Relaxed point defects in AsLuO3 (Pnma)

Each is one defect in a periodic cell, named by the atoms that it adds and removes. Nearby atoms may have rearranged, and its site needn't be the most stable one. Unless it was free, the lattice is the bulk crystal's, which may come from another functional.

One Lu vacancy (As16Lu15O48, net moment 1 μB), relaxed in r2SCAN:
79
Lattice="0 0 10.4107 -6.274 8.0677 5.2053 0 -16.1354 -10.4107" pbc="T T T"
As -0.153 -14.251 -8.008
O -0.27 -14.12 -6.182
O -2.104 -11.433 -5.894
Lu -0.049 -12.141 -5.265
As -3.117 -10.04 -5.305
O -3.962 -7.367 -4.409
O -2.802 -10.076 -3.532
O -1.106 -12.735 -3.381
O -1.145 -7.428 -3.325
As -0.109 -6.077 -2.735
As -0.088 -14.106 -2.643
Lu -3.075 -12.128 -2.602
Lu -3.118 -8.069 -2.534
O -5.214 -8.73 -1.902
O -5.088 -3.332 -1.877
O -3.49 -6.028 -1.649
O -0.515 -13.909 -0.997
O -0.398 -6.073 -0.971
O -2.008 -11.438 -0.714
O -1.979 -8.729 -0.674
O -2.081 -3.391 -0.687
As -3.032 -10.09 -0.124
As -3.04 -2.057 -0.054
Lu -0.03 -12.132 0.046
As -3.232 -6.023 0.121
O -4.231 -7.416 0.631
O -4.277 -4.661 0.697
O -4.297 0.663 0.728
O -5.83 -2.028 0.918
O -2.693 -10.111 1.618
O -2.771 -2.027 1.672
O -1.1 -12.736 1.938
O -1.022 -7.393 1.899
O -1.112 -4.674 1.894
O -1.338 0.684 2.137
Lu -3.053 -8.079 2.532
As -0.064 -5.999 2.525
Lu -3.144 -4.05 2.596
As -6.203 -2.077 2.683
Lu -3.228 0.022 2.65
O -4.925 -8.768 3.066
O -5.141 -3.386 3.309
O -5.25 -0.677 3.308
O -5.186 4.666 3.285
O -3.467 -6.056 3.55
O -3.599 2.048 3.572
O -0.445 -6.04 4.288
O -1.971 -3.373 4.45
O -2.027 -8.739 4.479
O -2.003 -0.68 4.51
As -3.028 -2.033 5.07
Lu -6.248 4.012 5.149
Lu -0.006 -8.076 5.195
Lu -6.257 -0.012 5.215
As -3.22 -6.032 5.28
Lu -0.023 0.027 5.262
As -3.235 2.039 5.315
O -4.168 -4.675 5.885
O -4.259 0.658 5.876
O -4.276 3.373 5.936
O -5.868 -2.006 6.18
O -5.797 5.897 6.171
O -2.759 -2.035 6.839
O -1.185 -4.738 7.091
O -1.12 0.664 7.124
Lu -3.143 -4.026 7.805
Lu -3.133 0.016 7.763
As -6.079 6.042 7.832
As -6.167 -2.007 7.94
O -5.144 -0.649 8.533
O -5.198 4.702 8.58
O -3.507 2.015 8.762
O -2.326 -0.706 9.646
As -3.193 1.977 10.535
Lu -6.255 4.067 10.5
O -4.223 3.385 11.096
O -6.012 6.053 11.394
Lu -3.143 4.036 13.002
As -6.131 6.184 13.221
